Relaxed structures from a DFT study of gaseous CF3SO3H; name: trifluoromethanesulfonic acid

They can include metastable forms and fragments. An ion may have rearranged or come apart. Learned potentials proposed many of the starting structures.

The neutral form of the molecule with SMILES FC(F)(F)S(O)(=O)=O (1 C, 3 F, 1 H, 3 O and 1 S atoms, singlet), relaxed in ωB97X-D3(BJ):
9
pbc="F F F"
F -1.115 1.336 -0.873
C -1.029 0.303 -0.046
F -2.016 -0.549 -0.291
F -1.123 0.74 1.211
S 0.58 -0.569 -0.272
O 1.566 0.597 0.133
O 0.738 -0.802 -1.658
O 0.633 -1.591 0.715
H 1.765 0.535 1.08

The cation of the molecule with SMILES FC(F)(F)S(O)(=O)=O (1 C, 3 F, 1 H, 3 O and 1 S atoms, charge +1, doublet), relaxed in ωB97X-D3(BJ):
9
pbc="F F F"
F -1.189 1.358 -0.88
C -1.294 0.404 -0.039
F -2.067 -0.557 -0.357
F -1.285 0.74 1.197
S 0.769 -0.63 -0.246
O 1.68 0.558 0.136
O 0.745 -0.795 -1.647
O 0.67 -1.612 0.767
H 1.971 0.534 1.07

The anion of the molecule with SMILES FC(F)(F)S(O)(=O)=O (1 C, 3 F, 1 H, 3 O and 1 S atoms, charge -1, doublet), relaxed in ωB97X-D3(BJ):
9
pbc="F F F"
F 0.009 1.94 -1.103
C -0.07 0.616 -1.261
F 0.27 0.307 -2.515
F -2.201 -0.521 2.2
S 0.732 -0.377 0.028
O 0.063 0.099 1.24
O 2.127 -0.001 -0.041
O 0.413 -1.731 -0.351
H -1.344 -0.332 1.803

The neutral form of the molecule with SMILES O=S(=O)(O)[C](F)F (1 C, 2 F, 1 H, 3 O and 1 S atoms, doublet), relaxed in ωB97X-D3(BJ):
8
pbc="F F F"
O -1.058 0.23 1.435
S -0.736 -0.009 0.07
O -1.621 -0.603 -0.861
O -0.23 1.355 -0.568
C 0.748 -1.007 0.068
F 1.177 -1.393 -1.111
F 1.725 -0.546 0.824
H -0.006 1.973 0.144

The cation of the molecule with SMILES O=S(=O)(O)[C](F)F (1 C, 2 F, 1 H, 3 O and 1 S atoms, charge +1, singlet), relaxed in ωB97X-D3(BJ):
8
pbc="F F F"
O -1.433 0.009 1.063
S -0.725 0.183 -0.138
O -1.096 -0.253 -1.422
O -0.016 1.546 -0.225
C 0.797 -0.914 0.041
F 0.665 -2.095 0.403
F 1.945 -0.572 -0.295
H -0.136 2.096 0.573

The anion of the molecule with SMILES O=S(=O)(O)[C](F)F (1 C, 2 F, 1 H, 3 O and 1 S atoms, charge -1, singlet), relaxed in ωB97X-D3(BJ):
8
pbc="F F F"
O -1.74 0.182 0.736
S -0.659 0.218 -0.22
O -1.003 0.104 -1.618
O 0.07 1.658 -0.088
C 0.77 -0.73 0.479
F 0.255 -2.012 0.699
F 1.613 -0.919 -0.632
H 0.694 1.5 0.643

The neutral form of the molecule with SMILES [O]S(=O)(=O)C(F)(F)F (1 C, 3 F, 3 O and 1 S atoms, doublet), relaxed in ωB97X-D3(BJ):
8
pbc="F F F"
O 1.254 -0.319 1.427
S 0.933 -0.067 0.016
O 1.349 -1.031 -0.938
O 1.4 1.313 -0.153
C -0.906 0.014 -0.07
F -1.405 -1.185 0.206
F -1.361 0.898 0.807
F -1.264 0.376 -1.296

The cation of the molecule with SMILES [O]S(=O)(=O)C(F)(F)F (1 C, 3 F, 3 O and 1 S atoms, charge +1, singlet), relaxed in ωB97X-D3(BJ):
8
pbc="F F F"
O 2.437 -0.246 1.257
S 1.414 0.258 0.453
O 0.175 -0.582 0.483
O 1.38 1.4 -0.355
C -1.153 -0.25 -0.341
F -1.9 -1.232 -0.009
F -1.553 0.895 0.092
F -0.8 -0.243 -1.58

The anion of the molecule with SMILES [O]S(=O)(=O)C(F)(F)F (1 C, 3 F, 3 O and 1 S atoms, charge -1, singlet), relaxed in ωB97X-D3(BJ):
8
pbc="F F F"
O 1.212 -0.417 1.439
S 0.997 -0.033 0.059
O 1.331 -1.037 -0.929
O 1.371 1.324 -0.277
C -0.852 0.028 -0.051
F -1.412 -1.167 0.22
F -1.377 0.914 0.819
F -1.271 0.389 -1.28

The neutral form of the molecule with SMILES O=[S](=O)C(F)(F)F (1 C, 3 F, 2 O and 1 S atoms, doublet), relaxed in ωB97X-D3(BJ):
7
pbc="F F F"
O 1.505 1.097 0.819
S 1.172 0.012 -0.071
O 1.374 0.079 -1.498
C -0.698 -0.25 0.149
F -1.345 0.826 -0.268
F -0.947 -0.461 1.432
F -1.062 -1.304 -0.562

The cation of the molecule with SMILES O=[S](=O)C(F)(F)F (1 C, 3 F, 2 O and 1 S atoms, charge +1, singlet), relaxed in ωB97X-D3(BJ):
7
pbc="F F F"
O 1.938 0.945 0.921
S 1.41 0.464 -0.308
O 2.141 0.457 -1.522
C -1.339 -0.456 0.219
F -1.864 0.467 -0.42
F -1.118 -0.319 1.43
F -1.168 -1.558 -0.321

The anion of the molecule with SMILES O=[S](=O)C(F)(F)F (1 C, 3 F, 2 O and 1 S atoms, charge -1, singlet), relaxed in ωB97X-D3(BJ):
7
pbc="F F F"
O 1.5 1.085 0.796
S 1.253 -0.122 -0.03
O 1.354 0.114 -1.49
C -0.646 -0.231 0.14
F -1.295 0.872 -0.273
F -1.016 -0.446 1.429
F -1.15 -1.272 -0.571
